Relaxed structures from a DFT study of Ti at the coincidence interface of Mo(110) with Ti-terminated TiN(111)

They can include metastable forms and reference structures, such as a clean host or a free molecule. Learned potentials proposed many of the starting structures, and made any amorphous part.

A periodic cell (Mo83N39Ti53), relaxed in r2SCAN with the first 40 atoms held:
175
Lattice="7.2762 2.5725 0 -1.819 12.8626 0 1.4082 1.3979 23.1221" pbc="T T T"
N 3.259 3.461 18.85
N 6.189 3.461 18.849
N 0.016 13.747 18.849
N 1.681 6.017 18.855
N 4.643 6.024 18.851
N 7.595 6.029 18.851
N 3.031 8.578 18.867
N 5.992 8.583 18.862
N 7.358 11.148 18.868
N 1.496 11.155 18.86
N 4.421 11.15 18.865
N 2.935 13.741 18.851
N 5.852 13.734 18.855
Ti 1.846 2.611 20.042
Ti 4.768 2.605 20.049
Ti 3.209 5.189 20.025
Ti 6.176 5.189 20.032
Ti 1.546 7.737 20.031
Ti 4.521 7.745 20.024
Ti 7.502 7.755 20.022
Ti 2.92 10.304 20.05
Ti 5.861 10.306 20.041
Ti -0.001 10.304 20.053
Ti 1.472 12.885 20.053
Ti 4.369 12.88 20.054
Ti 5.852 15.462 20.052
Mo 3.229 3.897 22.427
Mo 5.931 3.897 22.409
Mo 2.426 6.517 22.389
Mo 5.132 6.501 22.402
Mo 7.82 6.482 22.423
Mo 1.534 9.121 22.399
Mo 4.26 9.118 22.399
Mo 6.982 9.105 22.392
Mo 0.562 11.66 22.371
Mo 3.323 11.675 22.378
Mo 6.073 11.687 22.39
Mo -0.437 14.193 22.389
Mo 2.311 14.204 22.375
Mo 5.072 14.217 22.37
Mo 0.952 1.242 1.496
Mo 0.055 3.82 1.527
Mo 2.773 3.821 1.515
Mo 5.498 3.817 1.505
Mo 1.892 6.394 1.509
Mo 4.613 6.395 1.52
Mo 0.978 8.972 1.471
Mo 3.712 8.97 1.481
Mo 6.443 8.967 1.492
Mo 0.05 11.541 1.467
Mo 2.783 11.544 1.463
Mo 5.518 11.548 1.47
Mo 1.863 14.106 1.488
Mo 4.593 14.109 1.475
Mo 1.873 2.529 3.732
Mo 4.597 2.535 3.718
Mo 0.964 5.107 3.727
Mo 3.694 5.104 3.728
Mo 6.422 5.105 3.727
Mo 0.057 7.682 3.71
Mo 2.783 7.681 3.713
Mo 5.51 7.68 3.722
Mo -0.849 10.253 3.696
Mo 1.88 10.255 3.7
Mo 4.607 10.255 3.704
Mo 0.963 12.824 3.704
Mo 3.695 12.829 3.707
Mo 5.507 15.397 3.71
Mo 0.973 1.254 5.946
Mo 0.968 8.966 5.93
Mo 3.695 8.965 5.941
Mo 6.424 8.966 5.946
Mo 0.05 11.545 5.945
Mo 2.78 11.538 5.931
Mo 5.508 11.542 5.932
Mo 4.602 14.107 5.933
Mo 0.055 3.822 5.961
Mo 2.782 3.825 5.962
Mo 5.519 3.818 5.97
Mo 1.874 6.395 5.952
Mo 4.598 6.394 5.952
Mo 1.879 14.112 5.95
Mo 0.037 7.686 8.146
Mo -0.835 10.242 8.145
Mo 1.879 10.255 8.14
Mo 4.592 10.255 8.136
Mo 1.878 2.524 8.196
Mo 4.599 2.54 8.19
Mo 0.955 5.104 8.185
Mo 3.686 5.103 8.195
Mo 6.414 5.116 8.193
Mo 2.763 7.682 8.163
Mo 5.497 7.675 8.175
Mo 0.993 12.829 8.167
Mo 3.708 12.84 8.159
Ti 5.527 15.398 8.184
Mo 1.023 1.276 10.417
Mo 2.771 3.818 10.412
Mo 5.545 3.821 10.406
Mo 1.806 6.356 10.382
Mo 4.54 6.361 10.394
Mo 7.287 6.371 10.4
Mo 3.633 8.946 10.39
Mo 6.356 8.933 10.382
Mo 0.916 8.96 10.394
Mo 0.108 11.589 10.355
Mo 2.805 11.565 10.361
Mo 5.494 11.552 10.372
Mo 1.954 14.143 10.4
Mo 4.685 14.142 10.391
Ti 1.81 2.599 12.726
Ti 4.703 2.596 12.73
Ti 0.348 5.178 12.732
Ti 3.274 5.178 12.729
Ti 6.184 5.178 12.73
Ti 4.675 7.748 12.744
Ti 1.427 12.876 12.737
Ti 4.359 12.871 12.739
Ti 5.787 15.454 12.731
Ti 1.708 7.745 12.754
Ti 0.044 10.292 12.751
Ti 3.024 10.297 12.759
Ti 6.006 10.307 12.757
N 3.257 1.736 13.93
N 1.776 4.329 13.918
N 4.698 4.322 13.922
N 7.615 4.316 13.926
N 0.228 6.902 13.913
N 3.182 6.906 13.913
N 6.124 6.905 13.914
N 1.577 9.462 13.927
N 4.542 9.469 13.92
N 0.011 12.02 13.93
N 2.948 12.023 13.93
N 5.894 12.029 13.928
N 4.359 14.595 13.93
Ti 3.224 3.462 15.127
Ti 6.15 3.458 15.126
Ti 1.704 6.045 15.132
Ti 4.64 6.042 15.131
Ti 7.573 6.039 15.129
Ti 0.14 8.606 15.138
Ti 3.091 8.612 15.138
Ti 6.038 8.616 15.134
Ti 1.515 11.169 15.132
Ti 4.465 11.174 15.135
Ti -0.019 13.743 15.126
Ti 2.912 13.74 15.126
Ti 5.848 13.74 15.127
N 1.793 2.598 16.385
N 4.721 2.597 16.388
N 3.199 5.17 16.382
N 6.137 5.171 16.383
N 1.631 7.741 16.391
N 4.583 7.741 16.386
N 7.531 7.742 16.383
N 0.068 10.312 16.398
N 3.01 10.312 16.397
N 5.957 10.313 16.395
N 1.478 12.884 16.394
N 4.409 12.883 16.397
N 5.827 15.458 16.391
Ti 1.748 4.311 17.647
Ti 3.123 6.874 17.642
Ti 6.075 6.88 17.644
Ti 1.563 9.437 17.649
Ti 4.504 9.438 17.647
Ti 7.449 9.441 17.644
Ti 5.905 12.013 17.65
Ti 4.693 4.314 17.651
Ti 7.632 4.314 17.654
Ti 0.048 12.021 17.653
Ti 2.975 12.016 17.651
Ti 1.47 14.603 17.655
Ti 4.398 14.598 17.654

A periodic cell (Mo83N39Ti53), relaxed in r2SCAN with the first 40 atoms held:
175
Lattice="7.2762 2.5725 0 -1.819 12.8626 0 1.4082 1.3979 23.1221" pbc="T T T"
N 3.259 3.461 18.85
N 6.189 3.461 18.849
N 0.016 13.747 18.849
N 1.681 6.017 18.855
N 4.643 6.024 18.851
N 7.595 6.029 18.851
N 3.031 8.578 18.867
N 5.992 8.583 18.862
N 7.358 11.148 18.868
N 1.496 11.155 18.86
N 4.421 11.15 18.865
N 2.935 13.741 18.851
N 5.852 13.734 18.855
Ti 1.846 2.611 20.042
Ti 4.768 2.605 20.049
Ti 3.209 5.189 20.025
Ti 6.176 5.189 20.032
Ti 1.546 7.737 20.031
Ti 4.521 7.745 20.024
Ti 7.502 7.755 20.022
Ti 2.92 10.304 20.05
Ti 5.861 10.306 20.041
Ti -0.001 10.304 20.053
Ti 1.472 12.885 20.053
Ti 4.369 12.88 20.054
Ti 5.852 15.462 20.052
Mo 3.229 3.897 22.427
Mo 5.931 3.897 22.409
Mo 2.426 6.517 22.389
Mo 5.132 6.501 22.402
Mo 7.82 6.482 22.423
Mo 1.534 9.121 22.399
Mo 4.26 9.118 22.399
Mo 6.982 9.105 22.392
Mo 0.562 11.66 22.371
Mo 3.323 11.675 22.378
Mo 6.073 11.687 22.39
Mo -0.437 14.193 22.389
Mo 2.311 14.204 22.375
Mo 5.072 14.217 22.37
Mo 0.952 1.243 1.499
Mo 0.054 3.823 1.522
Mo 2.772 3.82 1.517
Mo 5.498 3.817 1.506
Mo 1.893 6.395 1.507
Mo 4.613 6.393 1.523
Mo 0.978 8.973 1.472
Mo 3.712 8.97 1.48
Mo 6.443 8.968 1.494
Mo 0.049 11.541 1.465
Mo 2.782 11.547 1.467
Mo 5.519 11.546 1.466
Mo 1.862 14.106 1.485
Mo 4.593 14.11 1.473
Mo 1.872 2.535 3.724
Mo 4.599 2.534 3.717
Mo 0.963 5.106 3.725
Mo 3.693 5.107 3.727
Mo 6.422 5.102 3.735
Mo 0.057 7.682 3.707
Mo 2.782 7.681 3.716
Mo 5.51 7.681 3.721
Mo -0.851 10.255 3.699
Mo 1.879 10.255 3.7
Mo 4.606 10.255 3.704
Mo 0.962 12.83 3.712
Mo 3.695 12.826 3.698
Mo 5.509 15.396 3.711
Mo 1.871 6.395 5.947
Mo 0.964 8.968 5.937
Mo 3.694 8.967 5.94
Mo 6.424 8.969 5.946
Mo 0.054 11.539 5.936
Mo 2.779 11.543 5.933
Mo 5.513 11.542 5.928
Mo 1.874 14.107 5.94
Mo 0.967 1.25 5.957
Mo 0.052 3.826 5.959
Mo 2.787 3.819 5.97
Mo 5.517 3.828 5.951
Mo 4.602 6.395 5.955
Mo 4.601 14.117 5.951
Mo 0.039 7.684 8.149
Mo -0.842 10.258 8.15
Mo 1.874 10.257 8.137
Mo 4.593 10.26 8.136
Mo 1.864 2.538 8.194
Ti 4.612 2.536 8.194
Mo 0.949 5.106 8.188
Mo 3.678 5.118 8.189
Mo 6.418 5.096 8.196
Mo 2.767 7.679 8.161
Mo 5.498 7.681 8.174
Mo 0.978 12.843 8.17
Mo 3.713 12.818 8.157
Mo 5.537 15.401 8.179
Mo 1.017 1.27 10.409
Mo 2.78 3.806 10.403
Mo 5.533 3.836 10.42
Mo 1.806 6.357 10.388
Mo 4.54 6.36 10.389
Mo 7.288 6.377 10.403
Mo 3.634 8.948 10.388
Mo 6.357 8.935 10.384
Mo 0.916 8.962 10.389
Mo 0.115 11.574 10.365
Mo 2.809 11.572 10.355
Mo 5.493 11.552 10.378
Mo 1.947 14.136 10.407
Mo 4.673 14.159 10.376
Ti 1.807 2.599 12.729
Ti 4.706 2.595 12.73
Ti 0.346 5.178 12.734
Ti 3.273 5.18 12.73
Ti 6.186 5.174 12.725
Ti 4.676 7.748 12.741
Ti 1.425 12.876 12.73
Ti 4.362 12.867 12.744
Ti 5.79 15.452 12.732
Ti 1.709 7.744 12.755
Ti 0.046 10.293 12.755
Ti 3.023 10.297 12.756
Ti 6.007 10.307 12.759
N 3.258 1.737 13.929
N 1.776 4.328 13.917
N 4.698 4.322 13.921
N 7.616 4.314 13.927
N 0.229 6.902 13.915
N 3.183 6.905 13.912
N 6.123 6.904 13.914
N 1.578 9.462 13.927
N 4.541 9.468 13.919
N 0.012 12.02 13.931
N 2.947 12.023 13.929
N 5.896 12.028 13.931
N 4.361 14.594 13.93
Ti 3.224 3.462 15.127
Ti 6.15 3.458 15.126
Ti 1.704 6.044 15.133
Ti 4.641 6.042 15.13
Ti 7.573 6.038 15.128
Ti 0.14 8.606 15.139
Ti 3.091 8.611 15.137
Ti 6.038 8.616 15.135
Ti 1.517 11.17 15.131
Ti 4.464 11.173 15.136
Ti -0.018 13.742 15.126
Ti 2.912 13.74 15.125
Ti 5.849 13.74 15.129
N 1.793 2.598 16.385
N 4.721 2.596 16.388
N 3.199 5.17 16.382
N 6.137 5.17 16.383
N 1.632 7.74 16.391
N 4.583 7.741 16.386
N 7.531 7.741 16.383
N 0.068 10.311 16.398
N 3.01 10.312 16.398
N 5.957 10.312 16.395
N 1.479 12.884 16.395
N 4.408 12.883 16.397
N 5.828 15.458 16.392
Ti 1.748 4.311 17.648
Ti 3.123 6.874 17.642
Ti 6.075 6.879 17.643
Ti 1.563 9.438 17.649
Ti 4.503 9.437 17.646
Ti 7.449 9.441 17.644
Ti 4.693 4.313 17.651
Ti 7.632 4.314 17.654
Ti 0.048 12.02 17.652
Ti 2.974 12.016 17.651
Ti 5.905 12.012 17.651
Ti 1.47 14.603 17.655
Ti 4.398 14.598 17.654

A periodic cell (Mo83N39Ti53), relaxed in r2SCAN with the first 40 atoms held:
175
Lattice="7.2762 2.5725 0 -1.819 12.8626 0 1.4082 1.3979 23.1221" pbc="T T T"
N 3.259 3.461 18.85
N 6.189 3.461 18.849
N 0.016 13.747 18.849
N 1.681 6.017 18.855
N 4.643 6.024 18.851
N 7.595 6.029 18.851
N 3.031 8.578 18.867
N 5.992 8.583 18.862
N 7.358 11.148 18.868
N 1.496 11.155 18.86
N 4.421 11.15 18.865
N 2.935 13.741 18.851
N 5.852 13.734 18.855
Ti 1.846 2.611 20.042
Ti 4.768 2.605 20.049
Ti 3.209 5.189 20.025
Ti 6.176 5.189 20.032
Ti 1.546 7.737 20.031
Ti 4.521 7.745 20.024
Ti 7.502 7.755 20.022
Ti 2.92 10.304 20.05
Ti 5.861 10.306 20.041
Ti -0.001 10.304 20.053
Ti 1.472 12.885 20.053
Ti 4.369 12.88 20.054
Ti 5.852 15.462 20.052
Mo 3.229 3.897 22.427
Mo 5.931 3.897 22.409
Mo 2.426 6.517 22.389
Mo 5.132 6.501 22.402
Mo 7.82 6.482 22.423
Mo 1.534 9.121 22.399
Mo 4.26 9.118 22.399
Mo 6.982 9.105 22.392
Mo 0.562 11.66 22.371
Mo 3.323 11.675 22.378
Mo 6.073 11.687 22.39
Mo -0.437 14.193 22.389
Mo 2.311 14.204 22.375
Mo 5.072 14.217 22.37
Mo 0.952 1.242 1.495
Mo 0.056 3.822 1.523
Mo 2.776 3.818 1.52
Mo 5.5 3.819 1.503
Mo 1.894 6.393 1.508
Mo 4.614 6.394 1.521
Mo 0.979 8.974 1.475
Mo 3.713 8.97 1.479
Mo 6.445 8.967 1.493
Mo 0.05 11.542 1.468
Mo 2.785 11.545 1.465
Mo 5.52 11.546 1.465
Mo 1.864 14.106 1.485
Mo 4.594 14.11 1.478
Mo 1.874 2.533 3.724
Mo 4.6 2.53 3.726
Mo 0.967 5.107 3.727
Mo 3.698 5.105 3.729
Mo 6.425 5.103 3.728
Mo 0.06 7.683 3.709
Mo 2.786 7.682 3.715
Mo 5.514 7.681 3.719
Mo -0.848 10.257 3.705
Mo 1.883 10.253 3.698
Mo 4.611 10.255 3.704
Mo 0.963 12.826 3.703
Mo 3.697 12.825 3.699
Mo 5.506 15.399 3.712
Mo 0.966 8.968 5.934
Mo 3.703 8.965 5.934
Mo 6.428 8.965 5.947
Mo 0.055 11.536 5.927
Mo 2.78 11.546 5.939
Mo 5.513 11.538 5.928
Mo 1.888 14.118 5.939
Mo 4.611 14.113 5.944
Mo 0.977 1.246 5.965
Mo 0.053 3.822 5.957
Mo 2.787 3.822 5.964
Mo 5.517 3.825 5.962
Mo 1.878 6.393 5.952
Mo 4.604 6.395 5.958
Mo 0.039 7.683 8.146
Mo 1.891 10.242 8.135
Mo -0.836 10.265 8.147
Mo 4.601 10.255 8.139
Mo 1.878 2.546 8.193
Mo 4.617 2.529 8.193
Mo 0.958 5.1 8.185
Mo 3.695 5.103 8.191
Mo 6.426 5.103 8.198
Mo 2.764 7.686 8.161
Mo 5.497 7.68 8.177
Ti 0.988 12.828 8.171
Mo 3.73 12.829 8.155
Mo 5.518 15.405 8.183
Mo 2.803 11.583 10.348
Mo 1.037 1.263 10.404
Mo 2.774 3.813 10.409
Mo 5.54 3.833 10.415
Mo 1.81 6.355 10.38
Mo 4.544 6.361 10.388
Mo 7.29 6.372 10.404
Mo 3.638 8.944 10.395
Mo 6.361 8.933 10.384
Mo 0.921 8.962 10.388
Mo 5.495 11.548 10.378
Mo 0.13 11.572 10.374
Mo 1.965 14.149 10.408
Mo 4.696 14.151 10.384
Ti 1.808 2.602 12.73
Ti 4.706 2.596 12.727
Ti 0.346 5.178 12.735
Ti 3.275 5.179 12.728
Ti 6.185 5.176 12.728
Ti 4.673 7.75 12.744
Ti 1.423 12.878 12.736
Ti 4.36 12.87 12.746
Ti 5.784 15.454 12.732
Ti 1.705 7.745 12.753
Ti 0.037 10.295 12.75
Ti 3.019 10.297 12.753
Ti 6.004 10.306 12.759
N 3.256 1.739 13.929
N 1.777 4.329 13.918
N 4.697 4.323 13.923
N 7.615 4.316 13.927
N 0.227 6.903 13.914
N 3.18 6.906 13.911
N 6.122 6.906 13.915
N 1.574 9.463 13.925
N 4.538 9.469 13.919
N 0.009 12.021 13.929
N 2.945 12.023 13.928
N 5.893 12.028 13.931
N 4.358 14.595 13.932
Ti 3.224 3.463 15.129
Ti 6.149 3.459 15.127
Ti 1.703 6.045 15.132
Ti 4.64 6.044 15.13
Ti 7.571 6.04 15.129
Ti 0.138 8.606 15.138
Ti 3.089 8.613 15.137
Ti 6.037 8.617 15.136
Ti 1.513 11.17 15.13
Ti 4.462 11.174 15.136
Ti -0.019 13.743 15.126
Ti 2.911 13.741 15.126
Ti 5.847 13.741 15.129
N 1.792 2.598 16.385
N 4.72 2.597 16.388
N 3.199 5.17 16.382
N 6.136 5.171 16.383
N 1.63 7.741 16.391
N 4.581 7.742 16.386
N 7.531 7.742 16.383
N 0.067 10.312 16.398
N 3.008 10.312 16.397
N 5.956 10.313 16.395
N 1.477 12.884 16.394
N 4.407 12.884 16.397
N 5.827 15.458 16.392
Ti 1.748 4.312 17.648
Ti 3.122 6.874 17.642
Ti 6.074 6.879 17.643
Ti 1.563 9.438 17.648
Ti 4.503 9.437 17.646
Ti 7.449 9.441 17.644
Ti 4.693 4.314 17.651
Ti 7.632 4.314 17.654
Ti 0.048 12.021 17.653
Ti 2.974 12.016 17.651
Ti 5.904 12.012 17.65
Ti 1.47 14.603 17.655
Ti 4.398 14.598 17.654

A periodic cell (Mo83N39Ti53), relaxed in r2SCAN with the first 40 atoms held:
175
Lattice="7.2762 2.5725 0 -1.819 12.8626 0 1.4082 1.3979 23.1221" pbc="T T T"
N 3.259 3.461 18.85
N 6.189 3.461 18.849
N 0.016 13.747 18.849
N 1.681 6.017 18.855
N 4.643 6.024 18.851
N 7.595 6.029 18.851
N 3.031 8.578 18.867
N 5.992 8.583 18.862
N 7.358 11.148 18.868
N 1.496 11.155 18.86
N 4.421 11.15 18.865
N 2.935 13.741 18.851
N 5.852 13.734 18.855
Ti 1.846 2.611 20.042
Ti 4.768 2.605 20.049
Ti 3.209 5.189 20.025
Ti 6.176 5.189 20.032
Ti 1.546 7.737 20.031
Ti 4.521 7.745 20.024
Ti 7.502 7.755 20.022
Ti 2.92 10.304 20.05
Ti 5.861 10.306 20.041
Ti -0.001 10.304 20.053
Ti 1.472 12.885 20.053
Ti 4.369 12.88 20.054
Ti 5.852 15.462 20.052
Mo 3.229 3.897 22.427
Mo 5.931 3.897 22.409
Mo 2.426 6.517 22.389
Mo 5.132 6.501 22.402
Mo 7.82 6.482 22.423
Mo 1.534 9.121 22.399
Mo 4.26 9.118 22.399
Mo 6.982 9.105 22.392
Mo 0.562 11.66 22.371
Mo 3.323 11.675 22.378
Mo 6.073 11.687 22.39
Mo -0.437 14.193 22.389
Mo 2.311 14.204 22.375
Mo 5.072 14.217 22.37
Mo 0.952 1.243 1.496
Mo 0.054 3.822 1.524
Mo 2.774 3.82 1.518
Mo 5.5 3.818 1.51
Mo 1.893 6.393 1.511
Mo 4.614 6.396 1.519
Mo 0.979 8.974 1.471
Mo 3.712 8.971 1.481
Mo 6.444 8.97 1.492
Mo 0.049 11.544 1.469
Mo 2.784 11.546 1.464
Mo 5.52 11.548 1.467
Mo 1.864 14.106 1.484
Mo 4.594 14.109 1.472
Mo 1.877 2.534 3.723
Mo 4.604 2.534 3.718
Mo 0.964 5.11 3.724
Mo 3.695 5.104 3.735
Mo 6.423 5.108 3.727
Mo 0.058 7.683 3.71
Mo 2.784 7.683 3.715
Mo 5.51 7.682 3.72
Mo -0.85 10.256 3.699
Mo 1.879 10.256 3.7
Mo 4.608 10.256 3.702
Mo 0.965 12.827 3.704
Mo 3.695 12.829 3.701
Mo 5.51 15.403 3.719
Mo 0.965 1.246 5.947
Mo 1.878 6.397 5.949
Mo 0.966 8.971 5.936
Mo 3.697 8.971 5.941
Mo 6.423 8.97 5.94
Mo 0.055 11.544 5.938
Mo 2.786 11.544 5.931
Mo 5.511 11.544 5.935
Mo 4.608 14.112 5.943
Mo 0.059 3.821 5.966
Mo 2.788 3.829 5.952
Mo 5.514 3.824 5.962
Mo 4.603 6.4 5.953
Mo 1.876 14.118 5.958
Mo 0.046 7.682 8.145
Mo -0.844 10.26 8.147
Mo 1.879 10.263 8.137
Mo 4.6 10.257 8.139
Ti 1.88 2.537 8.198
Mo 4.627 2.536 8.19
Mo 0.945 5.122 8.181
Mo 3.685 5.098 8.192
Mo 6.407 5.11 8.193
Mo 2.771 7.685 8.16
Mo 5.495 7.683 8.177
Mo 0.986 12.822 8.168
Mo 3.71 12.835 8.162
Mo 5.527 15.416 8.182
Mo 1.013 1.264 10.417
Mo 2.769 3.822 10.418
Mo 5.532 3.83 10.412
Mo 1.809 6.356 10.382
Mo 4.546 6.367 10.392
Mo 7.302 6.363 10.394
Mo 6.361 8.937 10.39
Mo 0.923 8.966 10.386
Mo 3.639 8.951 10.39
Mo 0.123 11.582 10.361
Mo 2.815 11.572 10.362
Mo 5.5 11.554 10.372
Mo 4.685 14.146 10.384
Mo 1.941 14.152 10.395
Ti 1.809 2.598 12.729
Ti 4.708 2.594 12.731
Ti 0.346 5.179 12.734
Ti 3.275 5.176 12.726
Ti 6.183 5.176 12.729
Ti 4.672 7.748 12.744
Ti 1.425 12.871 12.737
Ti 4.36 12.869 12.745
Ti 5.788 15.452 12.726
Ti 1.708 7.743 12.751
Ti 0.042 10.293 12.752
Ti 3.022 10.297 12.759
Ti 6.005 10.306 12.76
N 3.258 1.735 13.929
N 1.776 4.327 13.917
N 4.698 4.32 13.922
N 7.616 4.315 13.926
N 0.228 6.901 13.914
N 3.181 6.905 13.912
N 6.122 6.904 13.913
N 1.575 9.461 13.926
N 4.54 9.468 13.921
N 0.01 12.02 13.931
N 2.947 12.022 13.931
N 5.894 12.027 13.931
N 4.36 14.594 13.931
Ti 3.224 3.462 15.127
Ti 6.15 3.457 15.127
Ti 1.704 6.044 15.132
Ti 4.64 6.041 15.13
Ti 7.572 6.039 15.128
Ti 0.14 8.604 15.139
Ti 3.09 8.611 15.137
Ti 6.037 8.615 15.135
Ti 1.515 11.169 15.133
Ti 4.463 11.173 15.136
Ti -0.019 13.743 15.126
Ti 2.912 13.739 15.127
Ti 5.849 13.74 15.127
N 1.793 2.598 16.385
N 4.721 2.596 16.388
N 3.199 5.169 16.382
N 6.137 5.17 16.382
N 1.631 7.74 16.391
N 4.582 7.74 16.386
N 7.531 7.741 16.383
N 0.067 10.311 16.398
N 3.009 10.312 16.398
N 5.957 10.312 16.395
N 1.478 12.884 16.395
N 4.408 12.883 16.397
N 5.828 15.457 16.392
Ti 1.748 4.311 17.647
Ti 3.122 6.873 17.641
Ti 6.075 6.879 17.643
Ti 1.563 9.437 17.649
Ti 4.503 9.437 17.647
Ti 7.449 9.441 17.644
Ti 4.693 4.314 17.651
Ti 7.632 4.314 17.654
Ti 0.048 12.021 17.653
Ti 2.975 12.016 17.652
Ti 5.905 12.012 17.651
Ti 1.47 14.603 17.655
Ti 4.398 14.598 17.654

A periodic cell (Mo83N39Ti53), relaxed in r2SCAN with the first 40 atoms held:
175
Lattice="7.2762 2.5725 0 -1.819 12.8626 0 1.4082 1.3979 23.1221" pbc="T T T"
N 3.259 3.461 18.85
N 6.189 3.461 18.849
N 0.016 13.747 18.849
N 1.681 6.017 18.855
N 4.643 6.024 18.851
N 7.595 6.029 18.851
N 3.031 8.578 18.867
N 5.992 8.583 18.862
N 7.358 11.148 18.868
N 1.496 11.155 18.86
N 4.421 11.15 18.865
N 2.935 13.741 18.851
N 5.852 13.734 18.855
Ti 1.846 2.611 20.042
Ti 4.768 2.605 20.049
Ti 3.209 5.189 20.025
Ti 6.176 5.189 20.032
Ti 1.546 7.737 20.031
Ti 4.521 7.745 20.024
Ti 7.502 7.755 20.022
Ti 2.92 10.304 20.05
Ti 5.861 10.306 20.041
Ti -0.001 10.304 20.053
Ti 1.472 12.885 20.053
Ti 4.369 12.88 20.054
Ti 5.852 15.462 20.052
Mo 3.229 3.897 22.427
Mo 5.931 3.897 22.409
Mo 2.426 6.517 22.389
Mo 5.132 6.501 22.402
Mo 7.82 6.482 22.423
Mo 1.534 9.121 22.399
Mo 4.26 9.118 22.399
Mo 6.982 9.105 22.392
Mo 0.562 11.66 22.371
Mo 3.323 11.675 22.378
Mo 6.073 11.687 22.39
Mo -0.437 14.193 22.389
Mo 2.311 14.204 22.375
Mo 5.072 14.217 22.37
Mo 0.954 1.243 1.495
Mo 0.056 3.823 1.526
Mo 2.775 3.821 1.522
Mo 5.5 3.818 1.507
Mo 1.894 6.396 1.506
Mo 4.613 6.396 1.521
Mo 0.979 8.975 1.472
Mo 3.714 8.973 1.479
Mo 6.445 8.968 1.495
Mo 0.05 11.543 1.466
Mo 2.785 11.547 1.465
Mo 5.52 11.548 1.466
Mo 1.864 14.106 1.482
Mo 4.593 14.112 1.476
Mo 1.88 2.534 3.724
Mo 4.605 2.54 3.726
Mo 0.965 5.107 3.732
Mo 3.696 5.111 3.727
Mo 6.428 5.108 3.726
Mo 0.059 7.684 3.709
Mo 2.784 7.683 3.715
Mo 5.512 7.685 3.719
Mo -0.849 10.257 3.699
Mo 1.88 10.257 3.698
Mo 4.609 10.256 3.704
Mo 0.965 12.831 3.706
Mo 3.696 12.83 3.701
Mo 5.512 15.4 3.711
Mo 0.061 3.831 5.949
Mo 1.879 6.402 5.947
Mo 0.968 8.974 5.936
Mo 3.695 8.973 5.934
Mo 6.429 8.971 5.942
Mo 0.063 11.546 5.936
Mo 2.785 11.546 5.936
Mo 5.514 11.547 5.934
Mo 4.609 14.117 5.946
Mo 0.966 1.256 5.965
Mo 2.785 3.826 5.962
Mo 5.511 3.821 5.951
Mo 4.609 6.394 5.961
Mo 1.883 14.113 5.95
Mo 0.05 7.687 8.145
Mo -0.84 10.267 8.148
Mo 1.885 10.259 8.14
Mo 4.606 10.256 8.136
Mo 1.896 2.535 8.195
Mo 4.617 2.551 8.192
Mo 0.953 5.102 8.185
Mo 3.673 5.112 8.188
Ti 6.422 5.112 8.197
Mo 2.769 7.687 8.163
Mo 5.49 7.699 8.171
Mo 0.983 12.838 8.174
Mo 3.707 12.837 8.159
Mo 5.535 15.395 8.18
Mo 1.008 1.279 10.404
Mo 2.768 3.816 10.41
Mo 5.526 3.824 10.42
Mo 1.816 6.364 10.386
Mo 4.56 6.352 10.383
Mo 7.287 6.382 10.41
Mo 6.363 8.936 10.384
Mo 0.927 8.968 10.387
Mo 3.642 8.953 10.396
Mo 0.129 11.581 10.368
Mo 2.82 11.574 10.355
Mo 5.505 11.558 10.369
Mo 1.953 14.139 10.402
Mo 4.69 14.153 10.382
Ti 1.811 2.597 12.73
Ti 4.707 2.593 12.725
Ti 0.348 5.175 12.731
Ti 3.272 5.178 12.73
Ti 6.185 5.173 12.729
Ti 4.674 7.749 12.741
Ti 1.423 12.874 12.734
Ti 4.358 12.868 12.743
Ti 5.788 15.448 12.733
Ti 1.704 7.743 12.754
Ti 0.041 10.293 12.755
Ti 3.02 10.295 12.759
Ti 6.004 10.305 12.756
N 3.257 1.736 13.931
N 1.777 4.326 13.918
N 4.698 4.321 13.922
N 7.616 4.314 13.926
N 0.226 6.901 13.914
N 3.18 6.905 13.911
N 6.123 6.903 13.913
N 1.575 9.461 13.928
N 4.54 9.467 13.919
N 0.01 12.019 13.932
N 2.946 12.022 13.931
N 5.892 12.026 13.93
N 4.359 14.594 13.932
Ti 3.224 3.461 15.129
Ti 6.149 3.457 15.127
Ti 1.703 6.042 15.132
Ti 4.64 6.042 15.129
Ti 7.572 6.038 15.129
Ti 0.138 8.605 15.138
Ti 3.089 8.61 15.137
Ti 6.037 8.615 15.134
Ti 1.514 11.169 15.132
Ti 4.463 11.171 15.136
Ti -0.019 13.742 15.126
Ti 2.912 13.74 15.125
Ti 5.847 13.739 15.129
N 1.793 2.597 16.385
N 4.721 2.596 16.388
N 3.199 5.169 16.382
N 6.137 5.17 16.382
N 1.63 7.74 16.391
N 4.582 7.74 16.386
N 7.531 7.74 16.383
N 0.067 10.31 16.399
N 3.009 10.311 16.398
N 5.956 10.311 16.395
N 1.478 12.883 16.395
N 4.407 12.882 16.397
N 5.827 15.457 16.392
Ti 1.748 4.311 17.648
Ti 3.122 6.873 17.642
Ti 6.075 6.879 17.643
Ti 1.563 9.437 17.649
Ti 4.503 9.437 17.646
Ti 7.448 9.44 17.643
Ti 4.693 4.314 17.651
Ti 7.632 4.314 17.654
Ti 0.048 12.02 17.653
Ti 2.974 12.016 17.652
Ti 5.904 12.012 17.65
Ti 1.47 14.602 17.655
Ti 4.398 14.598 17.654
